Relaxed surfaces of Sr2ZnIrO6 (I4/m)

Miller indices refer to the conventional cell with roughly a = 5.5 Å, c = 8.1 Å. A slab's termination, or an adsorbate's site, needn't be the most stable one. Unless it was free, the lattice is the bulk crystal's, which may come from another functional.

A (101) slab (6 Ir, 36 O, 12 Sr and 6 Zn atoms), relaxed in r2SCAN with the first 22 atoms held:
60
Lattice="5.5432 0 0 0 9.7644 0 0 0 29.0902" pbc="T T F"
Zn 2.772 1.735 12.263
Zn 0 6.617 12.263
O 1.1 1.059 13.243
O 3.872 5.942 13.243
Sr 0 3.39 13.404
O 2.772 3.454 13.449
O 0 8.336 13.449
Sr 2.772 8.272 13.404
O 3.962 0.786 13.639
O 1.19 5.669 13.639
Ir 0 0.162 14.545
Ir 2.772 5.044 14.545
O 4.353 4.419 15.451
O 1.581 9.302 15.451
O 0 1.752 15.642
O 2.772 6.634 15.642
Sr 2.772 1.816 15.686
Sr 0 6.698 15.686
O 1.671 4.146 15.847
O 4.443 9.029 15.847
Zn 0 3.471 16.827
Zn 2.772 8.353 16.827
Zn 5.32 9.736 8.319
O 3.536 9.31 8.481
O 0.236 1.69 8.87
O 1.262 4.212 8.906
O 2.914 6.621 8.92
O 1.002 8.52 8.943
O 4.116 3.963 8.965
Sr 5.46 6.316 8.952
Sr 2.739 1.897 9.054
Ir 2.699 8.185 9.882
Ir 0.012 3.335 9.964
O 4.323 7.753 10.83
O 2.558 0.052 10.967
O 1.491 2.735 11.078
O 5.382 4.913 11.107
Sr 2.757 4.952 11.055
O 4.341 2.342 11.153
O 1.66 7.252 11.237
Sr 0.013 0.123 11.275
Sr 2.758 5.083 17.815
O 3.974 2.864 17.938
O 1.112 7.718 17.853
Sr 0.015 0.254 18.035
O 2.933 0.293 17.983
O 1.281 2.471 18.012
O 0.213 5.153 18.123
O 3.992 7.217 18.26
Ir 2.76 1.87 19.127
Ir 0.072 6.785 19.208
Sr 0.032 3.309 20.036
O 4.199 1.242 20.125
O 1.769 6.45 20.147
Sr 2.855 8.653 20.139
O 1.509 0.993 20.184
O 2.535 3.515 20.221
O 5.401 8.349 20.171
O 4.779 5.66 20.609
Zn 2.994 5.233 20.771

A (112) slab (8 Ir, 48 O, 16 Sr and 8 Zn atoms), relaxed in r2SCAN with the first 32 atoms held:
80
Lattice="7.8393 0 0 0 11.2281 0 0 0 26.5334" pbc="T T F"
O 5.816 0.237 11.62
O 5.816 5.851 11.62
Zn 0 0 11.864
Ir 3.92 0 11.864
Sr 1.96 2.807 11.864
Sr 5.88 2.807 11.864
Zn 0 5.614 11.864
Ir 3.92 5.614 11.864
Sr 1.96 8.421 11.864
Sr 5.88 8.421 11.864
O 2.024 5.377 12.107
O 2.024 10.991 12.107
O 3.92 1.383 13.212
O 4.26 4.29 13.221
O 3.92 6.997 13.212
O 4.26 9.904 13.221
O 0 1.495 13.321
O 7.499 4.201 13.312
O 0 7.109 13.321
O 7.499 9.815 13.312
O 1.896 3.115 14.426
O 1.896 8.729 14.426
Sr 1.96 0.07 14.67
Sr 5.88 0.07 14.67
Ir 0 2.877 14.67
Zn 3.92 2.877 14.67
Sr 1.96 5.684 14.67
Sr 5.88 5.684 14.67
Ir 0 8.491 14.67
Zn 3.92 8.491 14.67
O 5.943 2.64 14.913
O 5.943 8.254 14.913
O 0.063 1.321 7.831
O 7.608 4.128 7.785
O 0.063 6.936 7.831
O 7.608 9.742 7.785
O 2.001 3.02 8.913
O 2.001 8.635 8.913
Ir 0.02 2.759 8.967
Ir 0.02 8.373 8.967
Sr 1.735 5.532 9.141
Sr 1.735 11.147 9.141
O 5.845 2.527 9.22
Sr 6.106 5.596 9.156
O 5.845 8.141 9.22
Sr 6.106 11.211 9.156
Zn 3.908 2.747 9.259
Zn 3.908 8.361 9.259
O 3.538 1.249 10.439
O 7.806 4.15 10.427
O 3.538 6.863 10.439
O 7.806 9.765 10.427
O 0.253 1.442 10.462
O 3.968 4.274 10.471
O 0.253 7.056 10.462
O 3.968 9.888 10.471
O 3.667 1.435 16.071
O 0.382 1.628 16.095
O 7.791 4.218 16.062
O 3.953 4.341 16.106
O 3.667 7.049 16.071
O 0.382 7.242 16.095
O 7.791 9.832 16.062
O 3.953 9.955 16.106
Zn 0.012 0.13 17.274
O 5.914 0.351 17.313
Zn 0.012 5.744 17.274
O 5.914 5.964 17.313
Sr 5.653 2.895 17.377
Sr 2.185 2.959 17.392
Sr 5.653 8.509 17.377
Sr 2.185 8.573 17.392
Ir 3.899 0.119 17.566
O 1.919 5.471 17.62
Ir 3.899 5.733 17.567
O 1.919 11.085 17.62
O 3.857 1.556 18.702
O 4.151 4.363 18.748
O 3.857 7.17 18.702
O 4.151 9.978 18.749

A (213) slab (12 Ir, 72 O, 24 Sr and 12 Zn atoms), relaxed in r2SCAN with the first 42 atoms held:
120
Lattice="11.2281 0 0 -2.7367 12.0892 0 0 0 27.297" pbc="T T F"
Zn 2.877 4.464 11.829
Zn 8.491 4.464 11.829
O -1.354 8.59 12.231
O 4.26 8.59 12.231
Sr 0.07 2.558 12.284
Sr 5.684 2.558 12.284
O 1.554 8.261 12.318
O 7.168 8.261 12.318
O 2.64 2.552 12.535
O 8.254 2.552 12.535
Ir 2.877 0.651 12.739
Ir 8.491 0.651 12.739
O 0.378 10.84 12.942
O 5.992 10.84 12.942
O 4.372 4.802 13.247
O 9.986 4.802 13.247
O 1.465 5.131 13.159
O 7.079 5.131 13.159
Sr 2.948 10.834 13.194
Sr 8.562 10.834 13.194
Zn 0.141 8.928 13.649
Zn 5.755 8.928 13.649
O 1.554 0.636 14.138
O 7.168 0.636 14.138
O 4.26 0.964 14.05
O 9.874 0.964 14.05
Sr 2.948 7.022 14.103
Sr 8.562 7.022 14.103
O -0.097 7.016 14.355
O 5.517 7.016 14.355
Ir 0.141 5.115 14.558
Ir 5.755 5.115 14.558
O 0.378 3.214 14.762
O 5.992 3.214 14.762
Sr 2.948 3.209 15.013
Sr 8.562 3.209 15.013
O -1.272 9.595 14.979
O 4.342 9.595 14.979
O 1.635 9.266 15.066
O 7.249 9.266 15.066
Zn 0.141 1.303 15.468
Zn 5.755 1.303 15.468
O 4.167 3.428 7.942
O 7.036 3.569 7.86
O 1.388 3.829 7.924
O 9.808 3.109 7.952
O -0.618 5.542 8.483
Sr 8.098 5.669 8.696
Sr 3.044 5.634 8.799
Zn -0.138 7.277 8.762
O 5.524 5.565 8.872
Ir -0.057 3.674 8.954
Ir 5.625 3.682 9.026
O 5.827 1.701 9.377
O 0.396 1.776 9.406
O -1.4 8.485 9.42
O 4.168 8.223 9.542
Sr 2.817 2.142 9.625
Sr 8.31 2.073 9.64
O 1.466 7.791 9.578
O 7.116 7.938 9.656
Zn 5.608 0.011 10.199
Zn 0.003 0.066 10.201
O 1.328 4.25 10.409
O 10.004 3.801 10.508
O 7.046 4.045 10.474
O 4.314 3.84 10.56
Sr 5.717 9.923 10.616
O 2.608 10.236 10.609
Sr 0.107 10.017 10.673
O 8.206 10.288 10.662
Ir 2.9 8.256 10.872
Ir 8.487 8.303 10.852
O 8.801 6.399 11.038
O 3.151 6.38 11.187
O 4.133 0.677 11.288
O 9.758 0.72 11.28
Sr 5.699 6.287 11.315
O 1.544 0.236 11.4
O 7.159 0.25 11.391
Sr 0.087 6.247 11.505
Sr 5.808 11.609 15.792
O 1.473 5.517 15.906
O 7.089 5.53 15.897
O -1.125 5.046 16.017
O 4.499 5.089 16.009
Sr 0.197 11.569 15.982
O 2.744 11.476 16.11
O 8.323 11.457 16.259
Ir 2.996 9.6 16.425
Ir 8.637 9.552 16.445
O 8.918 7.568 16.635
Sr 5.789 7.839 16.624
O 4.319 1.927 16.737
O 3.288 7.62 16.688
Sr 0.178 7.933 16.681
O 1.587 1.722 16.823
O 9.857 1.966 16.789
O 7.305 1.517 16.888
Zn 8.63 5.7 17.096
Zn 3.024 5.756 17.098
O -1.221 9.918 17.641
Sr 5.815 3.624 17.672
Sr 0.323 3.694 17.658
O 4.429 10.065 17.719
O 1.728 9.633 17.755
O 8.236 3.991 17.891
O 2.806 4.065 17.92
O 7.295 9.371 17.877
Ir 3.007 2.084 18.271
Ir 8.69 2.093 18.343
O 3.108 0.201 18.425
Sr 5.587 0.132 18.498
Zn 6.034 10.579 18.535
Sr 0.534 0.098 18.601
O 9.251 0.225 18.813
O 10.052 2.659 19.345
O 7.244 1.937 19.373
O 1.596 2.198 19.437
O 4.465 2.338 19.355

A (001) slab (4 Ir, 24 O, 8 Sr and 4 Zn atoms), relaxed in r2SCAN with the first 20 atoms held:
40
Lattice="5.5432 0 0 0 5.5432 0 0 0 29.5454" pbc="T T F"
Ir 0 0 11.719
O 3.962 1.1 11.719
O 1.1 1.581 11.719
Zn 2.772 2.772 11.719
O 4.443 3.962 11.719
O 1.581 4.443 11.719
O 0 0 13.651
Sr 2.772 0 13.729
Sr 0 2.772 13.729
O 2.772 2.772 13.807
Zn 0 0 15.738
O 1.671 1.19 15.738
O 4.353 1.671 15.738
Ir 2.772 2.772 15.738
O 1.19 3.872 15.738
O 3.872 4.353 15.738
Sr 2.772 0 17.748
Sr 0 2.772 17.748
O 2.772 2.772 17.67
O 0 0 17.826
Zn 0 0 7.728
O 1.484 1.386 7.751
O 4.158 1.484 7.751
Ir 2.772 2.772 7.819
O 1.386 4.059 7.751
O 4.059 4.158 7.751
Sr 2.772 0 9.623
Sr 0 2.772 9.623
O 2.772 2.772 9.689
O 0 0 9.788
Ir 0 0 19.765
O 3.972 1.108 19.752
O 1.108 1.571 19.752
O 4.435 3.972 19.752
O 1.571 4.435 19.752
Zn 2.772 2.772 19.937
Sr 2.772 0 21.614
Sr 0 2.772 21.614
O 0 0 21.729
O 2.772 2.772 21.927

A (001) slab (8 Ir, 48 O, 16 Sr and 8 Zn atoms), relaxed in r2SCAN:
80
Lattice="7.8393 0 0 0 7.8393 0 0 0 31.4767" pbc="T T F"
O 3.63 4.019 7.765
O 0.29 7.74 7.765
Sr 1.96 1.96 8.079
Sr 1.96 5.88 8.184
O 7.792 1.935 9.526
O 3.967 1.985 9.526
Ir 7.82 0.016 9.621
O 2.012 0.114 9.648
O 1.907 3.805 9.648
Ir 3.939 3.904 9.621
O 5.803 4.047 9.768
O 3.728 5.839 9.846
O 0.192 5.92 9.846
O 5.956 7.712 9.768
Zn 4.005 0.002 9.872
Zn 7.754 3.918 9.872
O 0.054 0.148 11.589
Sr 5.88 1.96 11.63
O 3.865 3.772 11.589
Sr 5.88 5.88 11.613
O 3.919 0.162 11.837
Sr 1.96 1.96 11.768
O 0.001 3.757 11.837
Sr 1.96 5.88 11.777
O 7.504 5.813 13.582
O 4.255 5.946 13.582
Zn 0.004 0.002 13.679
O 5.826 0.333 13.731
O 5.933 3.586 13.731
Zn 3.916 3.918 13.679
O 1.89 4.251 13.747
O 2.03 7.508 13.747
Ir 3.929 0 13.759
Ir 7.83 3.92 13.759
O 3.598 1.895 13.884
O 0.322 2.024 13.884
Sr 5.88 1.96 15.681
O 7.817 4.064 15.673
Sr 5.88 5.88 15.679
O 3.942 7.695 15.673
Sr 1.96 1.96 15.795
O 3.9 4.065 15.804
Sr 1.96 5.88 15.801
O 0.02 7.694 15.804
O 7.518 1.895 17.593
O 4.241 2.024 17.593
Ir 0.009 0 17.718
O 1.907 0.333 17.744
O 2.013 3.587 17.744
Ir 3.91 3.92 17.718
O 5.809 4.25 17.733
O 5.95 7.509 17.733
Zn 3.923 0.002 17.798
Zn 7.836 3.918 17.798
O 3.585 5.813 17.895
O 0.335 5.946 17.895
O 0.001 0.162 19.64
O 3.919 3.757 19.64
Sr 5.88 1.96 19.71
Sr 5.88 5.88 19.702
Sr 1.96 1.96 19.848
O 3.972 0.148 19.888
O 7.787 3.772 19.888
Sr 1.96 5.88 19.865
Zn 0.085 0.002 21.605
Zn 3.834 3.918 21.605
O 7.648 5.839 21.631
O 4.111 5.92 21.631
O 1.884 4.048 21.711
O 2.036 7.711 21.711
O 5.931 0.115 21.827
O 5.828 3.805 21.827
Ir 3.9 0.016 21.856
Ir 0.02 3.904 21.856
O 3.871 1.935 21.951
O 0.049 1.985 21.951
Sr 5.88 5.88 23.293
Sr 5.88 1.96 23.397
O 7.549 4.019 23.711
O 4.21 7.74 23.711

A (100) slab (6 Ir, 36 O, 12 Sr and 6 Zn atoms), relaxed in r2SCAN with the first 24 atoms held:
60
Lattice="5.5432 0 0 0 8.0384 0 0 0 32.4206" pbc="T T F"
O 3.872 0 13.243
O 1.581 4.019 13.153
O 4.443 4.019 13.634
O 1.19 0 13.724
Ir 2.772 0 14.824
O 2.772 1.931 14.824
Sr 0 2.01 14.824
Zn 2.772 4.019 14.824
Sr 0 6.029 14.824
O 2.772 6.107 14.824
O 4.353 0 15.925
O 1.1 4.019 16.015
O 1.671 0 16.406
O 3.962 4.019 16.496
Zn 0 0 17.596
Sr 2.772 2.01 17.596
O 0 2.088 17.596
Ir 0 4.019 17.596
O 0 5.951 17.596
Sr 2.772 6.029 17.596
O 1.581 4.019 18.696
O 3.872 0 18.786
O 4.443 4.019 19.177
O 1.19 0 19.267
O 4.096 0 7.931
O 1.307 0 8.091
Ir 2.779 0 9.175
O 2.794 2.02 9.335
O 2.794 6.018 9.335
Sr 5.54 1.763 9.367
Sr 5.54 6.275 9.367
Zn 2.653 4.019 9.573
O 0.841 4.019 10.249
O 4.209 0 10.554
O 1.507 0 10.739
O 3.871 4.019 11.051
Sr 2.758 1.909 12.031
O 0.016 2.099 12.035
O 0.016 5.939 12.035
Sr 2.758 6.129 12.031
Zn 5.54 0 12.083
Ir 5.52 4.019 12.054
Zn 2.775 4.019 20.338
Ir 2.795 0 20.367
O 2.756 1.92 20.385
Sr 0.014 2.11 20.389
Sr 0.014 5.928 20.389
O 2.756 6.118 20.385
O 4.444 0 21.37
O 1.265 4.019 21.682
O 4.106 4.019 21.866
O 1.931 0 22.172
Zn 0.119 0 22.848
O 5.52 1.999 23.086
Sr 2.775 2.256 23.054
Sr 2.775 5.783 23.054
O 5.52 6.039 23.086
Ir 5.536 4.019 23.246
O 1.465 4.019 24.33
O 4.219 4.019 24.49

A (101) slab (10 Ir, 60 O, 20 Sr and 10 Zn atoms), relaxed in r2SCAN with the first 38 atoms held:
100
Lattice="5.5432 0 0 0 9.7644 0 0 0 38.217" pbc="T T F"
O 4.353 4.419 15.451
O 1.581 9.302 15.451
O 0 1.752 15.642
O 2.772 6.634 15.642
Sr 2.772 1.816 15.686
Sr 0 6.698 15.686
O 1.671 4.146 15.847
O 4.443 9.029 15.847
Zn 0 3.471 16.827
Zn 2.772 8.353 16.827
O 3.872 2.795 17.807
O 1.1 7.677 17.807
Sr 0 0.243 17.968
O 2.772 0.307 18.012
Sr 2.772 5.125 17.968
O 0 5.189 18.012
O 1.19 2.522 18.203
O 3.962 7.404 18.203
Ir 2.772 1.897 19.108
Ir 0 6.779 19.108
O 4.353 1.272 20.014
O 1.581 6.155 20.014
O 2.772 3.487 20.205
Sr 0 3.551 20.249
O 0 8.369 20.205
Sr 2.772 8.434 20.249
O 1.671 0.999 20.41
O 4.443 5.882 20.41
Zn 0 0.324 21.39
Zn 2.772 5.206 21.39
O 1.1 4.53 22.37
O 3.872 9.412 22.37
Sr 2.772 1.978 22.531
Sr 0 6.86 22.531
O 0 2.042 22.575
O 2.772 6.925 22.575
O 3.962 4.257 22.766
O 1.19 9.139 22.766
Zn 5.311 9.745 8.338
O 3.522 9.343 8.484
O 0.227 1.699 8.884
O 4.113 3.97 8.939
O 1.265 4.218 8.928
O 2.933 6.638 8.905
O 1.006 8.514 8.89
Sr 5.461 6.328 8.954
Sr 2.717 1.909 9.065
Ir 2.684 8.2 9.861
Ir 5.534 3.346 9.96
O 4.306 7.799 10.83
O 2.502 0.056 10.963
O 4.295 2.363 11.136
O 1.445 2.74 11.115
O 5.347 4.927 11.099
Sr 2.741 4.954 11.062
O 1.636 7.238 11.191
Sr 5.536 0.165 11.32
Zn 5.521 6.643 12.246
Zn 2.753 1.729 12.277
O 3.859 5.984 13.233
O 1.135 1.085 13.325
Sr 5.531 3.41 13.347
Sr 2.739 8.256 13.343
O 0.043 8.334 13.443
O 2.827 3.456 13.468
O 3.99 0.75 13.581
O 1.195 5.661 13.616
Ir 2.777 5.047 14.539
Ir 0.007 0.159 14.567
Ir 2.765 8.517 23.65
Ir 5.538 3.63 23.678
O 1.576 3.015 24.601
O 4.325 7.926 24.636
O 5.488 5.22 24.749
O 2.729 0.343 24.774
Sr 0.032 0.421 24.874
Sr 2.784 5.267 24.87
O 1.637 7.591 24.892
O 4.456 2.693 24.983
Zn 0.019 6.948 25.94
Zn 2.794 2.033 25.971
Sr 2.779 8.511 26.897
O 1.136 1.438 27.026
O 2.967 3.749 27.118
O 1.327 5.936 27.102
O 4.02 6.314 27.081
Sr 0.031 3.722 27.156
O 0.269 8.62 27.254
O 4.009 0.877 27.387
Ir 2.781 5.33 28.257
Ir 0.088 0.476 28.356
Sr 0.054 6.767 29.152
O 1.766 0.161 29.327
O 5.382 2.037 29.312
Sr 2.854 2.348 29.263
O 1.506 4.458 29.289
O 4.202 4.706 29.278
O 2.544 6.976 29.334
O 4.793 9.097 29.732
Zn 3.003 8.695 29.879

A (101) slab (6 Ir, 36 O, 12 Sr and 6 Zn atoms), relaxed in r2SCAN with the first 20 atoms held:
60
Lattice="5.5432 0 0 0 9.7644 0 0 0 28.1102" pbc="T T F"
O 1.1 4.206 12.263
O 3.872 9.089 12.263
Sr 2.772 1.654 12.424
Sr 0 6.537 12.424
O 0 1.719 12.469
O 2.772 6.601 12.469
O 3.962 3.933 12.659
O 1.19 8.816 12.659
Ir 0 3.309 13.565
Ir 2.772 8.191 13.565
O 1.581 2.684 14.471
O 4.353 7.566 14.471
O 2.772 0.016 14.662
Sr 0 0.081 14.706
O 0 4.899 14.662
Sr 2.772 4.963 14.706
O 4.443 2.411 14.867
O 1.671 7.293 14.867
Zn 2.772 1.735 15.847
Zn 0 6.617 15.847
O 3.898 2.488 7.824
O 1.127 7.37 7.824
O 0.141 4.842 8.011
Sr 2.753 4.79 8.01
O 2.913 9.725 8.011
Sr 5.525 9.672 8.01
O 1.219 2.078 8.097
O 3.991 6.96 8.097
Ir 2.779 1.574 8.937
Ir 0.007 6.457 8.937
O 4.329 1.03 10.006
O 1.558 5.912 10.006
Sr 0.009 3.241 10.062
O 2.666 3.219 10.066
Sr 2.781 8.123 10.062
O 5.437 8.101 10.066
O 1.682 0.67 10.299
O 4.454 5.553 10.299
Zn 2.788 4.876 11.245
Zn 0.016 9.758 11.245
Sr 0.029 3.41 16.798
Sr 2.801 8.292 16.798
O 1.17 1.194 16.992
O 3.942 6.076 16.992
O 3.009 3.46 17.111
O 0.237 8.342 17.111
O 4.046 0.651 17.197
O 1.275 5.534 17.197
Ir 0.084 0.122 18.235
Ir 2.855 5.004 18.235
Sr 2.892 1.761 19.046
Sr 0.12 6.643 19.045
O 4.513 4.537 19.184
O 1.742 9.419 19.183
O 5.353 1.634 19.425
O 2.582 6.516 19.425
O 1.946 3.917 19.645
O 4.717 8.8 19.645
Zn 0.214 3.385 19.864
Zn 2.985 8.267 19.864
